Relaxed surfaces of LaCuAl3 (I4mm)

Miller indices refer to the conventional cell with roughly a = 4.3 Å, c = 10.7 Å. A slab's termination, or an adsorbate's site, needn't be the most stable one. Unless it was free, the lattice is the bulk crystal's, which may come from another functional.

A (112) slab (18 Al, 6 Cu and 6 La atoms), relaxed in r2SCAN with the first 10 atoms held:
30
Lattice="6.0534 0 0 0 6.1449 0 0 0 30.0104" pbc="T T F"
Cu 0 0.428 13.088
La 3.027 1.676 13.794
Al 1.513 4.748 13.794
Al 4.54 4.748 13.794
Al 0 2.548 14.288
Cu 3.027 5.082 15.722
La 0 0.185 16.429
Al 1.513 3.257 16.428
Al 4.54 3.257 16.428
Al 3.027 1.057 16.922
Cu 0 3.282 8.226
La 3.027 4.609 8.508
Al 1.664 1.516 8.61
Al 4.389 1.516 8.61
Al 0 5.641 8.776
Cu 3.027 1.941 10.629
Al 1.458 0.104 11.102
Al 4.595 0.104 11.102
La 0 3.178 11.118
Al 3.027 4.118 11.655
Cu 0 3.502 18.364
La 3.027 4.754 18.999
Al 1.515 1.705 19.137
Al 4.538 1.705 19.137
Al 0 5.623 19.514
Cu 3.027 2.114 21.1
Al 1.442 0.245 21.651
Al 4.611 0.245 21.651
La 0 3.327 21.745
Al 3.027 4.315 22.186

A (110) slab (30 Al, 10 Cu and 10 La atoms), relaxed in r2SCAN:
50
Lattice="6.0534 0 0 0 10.6956 0 0 0 30.7735" pbc="T T F"
Al 1.503 2.745 8.032
Al 4.55 2.745 8.032
Al 3.027 0.898 9.088
Cu 0 4.161 9.339
La 3.027 5.471 9.317
Al 0 6.614 9.302
La 0 10.55 9.289
Cu 3.027 9.249 9.599
Al 1.546 2.669 10.76
Al 4.508 2.669 10.76
Al 1.501 7.956 10.975
Al 4.552 7.956 10.975
Al 0 1.036 12.288
Cu 3.027 3.873 12.333
La 3.027 10.685 12.328
La 0 5.28 12.367
Al 3.027 6.285 12.406
Cu 0 9.294 12.379
Al 1.52 2.657 13.88
Al 4.533 2.657 13.88
Al 1.516 7.993 13.877
Al 4.537 7.993 13.877
La 0 10.658 15.341
Al 3.027 0.982 15.377
Cu 0 3.898 15.392
La 3.027 5.31 15.432
Al 0 6.33 15.397
Cu 3.027 9.245 15.382
Al 1.51 2.645 16.896
Al 4.543 2.645 16.896
Al 1.506 8.005 16.894
Al 4.547 8.005 16.894
Al 0 0.937 18.367
Cu 3.027 3.946 18.394
La 0 5.337 18.445
Cu 0 9.22 18.44
La 3.027 10.628 18.406
Al 3.027 6.384 18.485
Al 1.526 2.608 19.798
Al 4.528 2.608 19.798
Al 1.481 8.016 20.013
Al 4.572 8.016 20.013
Cu 0 3.901 21.174
Cu 3.027 9.509 21.434
La 0 0.123 21.456
Al 3.027 1.266 21.472
La 3.027 5.202 21.484
Al 0 6.246 21.685
Al 1.524 8.092 22.741
Al 4.53 8.092 22.741

A (100) slab (18 Al, 6 Cu and 6 La atoms), relaxed in r2SCAN:
30
Lattice="4.2804 0 0 0 10.6956 0 0 0 26.341" pbc="T T F"
Al 2.14 1.169 7.68
La 2.14 5.311 7.797
Al 0 7.984 7.849
Al 0 2.729 7.86
Cu 2.14 9.326 7.89
Al 0 6.345 9.941
Al 2.14 7.974 9.932
La 0 10.674 9.858
Al 2.14 2.668 9.952
Cu 0 3.937 9.981
Al 2.14 0.99 12.059
Al 0 2.658 12.112
La 2.14 5.318 12.119
Al 0 8.001 12.103
Cu 2.14 9.242 12.065
Al 2.14 2.653 14.238
Al 2.14 8.005 14.229
La 0 10.666 14.222
Cu 0 3.895 14.276
Al 0 6.337 14.282
Al 2.14 0.998 16.4
Al 0 2.626 16.409
Al 0 8.016 16.389
Cu 2.14 9.285 16.36
La 2.14 5.326 16.483
Al 2.14 2.636 18.492
Cu 0 3.978 18.451
Al 2.14 8.077 18.481
La 0 10.658 18.544
Al 0 6.517 18.661

A (103) slab (18 Al, 6 Cu and 6 La atoms), relaxed in r2SCAN with the first 10 atoms held:
30
Lattice="4.2804 0 0 -2.1402 8.356 0 0 0 30.7068" pbc="T T F"
Al 0 3.491 13.299
Al 0 0.778 13.385
La 0 6.848 13.984
Cu 2.14 4.285 14.252
Al 2.14 1.847 14.669
Al 0 0.202 16.038
Al 2.14 5.845 16.124
La 0 3.559 16.724
Cu 2.14 0.996 16.992
Al 0 6.914 17.408
Al -0.002 7.476 7.897
Al 2.14 1.78 8.001
La 2.139 5.125 8.529
Cu 0 2.595 8.805
Al -0.002 0.139 9.173
Al 0.001 6.829 10.557
Al 0 4.126 10.655
La 2.14 1.794 11.27
Cu 2.141 7.589 11.518
Al 2.14 5.156 11.936
Al 2.141 5.273 18.778
Al 2.14 2.551 18.9
La 0 0.229 19.405
Cu 0.001 6.105 19.773
Al 0 3.671 20.089
Al 2.141 1.903 21.584
Al 0.001 7.544 21.752
La 2.14 5.216 22.129
Cu 0.001 2.763 22.305
Al 0 0.367 22.699
